Relaxed crystal structures

Ba5Sb3H (I4/mcm), relaxed in r2SCAN:
{"group": "I4/mcm", "cell": {"a": 9.46, "c": 15.533}, "sites": [["Ba", "4c", 0, 0, 0], ["Ba", "16l", 0.1535, 0.6535, 0.1418], ["Sb", "4a", 0, 0, 0.25], ["Sb", "8h", 0.3481, 0.8481, 0], ["H", "4b", 0, 0.5, 0.25]]}

Ca5Si3F (I4/mcm), relaxed in r2SCAN:
{"group": "I4/mcm", "cell": {"a": 7.638, "c": 14.628}, "sites": [["Ca", "4c", 0, 0, 0], ["Ca", "16l", 0.1664, 0.6664, 0.1501], ["Si", "4a", 0, 0, 0.25], ["Si", "8h", 0.3893, 0.8893, 0], ["F", "4b", 0, 0.5, 0.25]]}

Ca5Sb3O (I4/mcm), relaxed in r2SCAN:
{"group": "I4/mcm", "cell": {"a": 8.225, "c": 14.458}, "sites": [["Ca", "4c", 0, 0, 0], ["Ca", "16l", 0.1467, 0.6467, 0.153], ["Sb", "4a", 0, 0, 0.25], ["Sb", "8h", 0.3533, 0.8533, 0], ["O", "4b", 0, 0.5, 0.25]]}
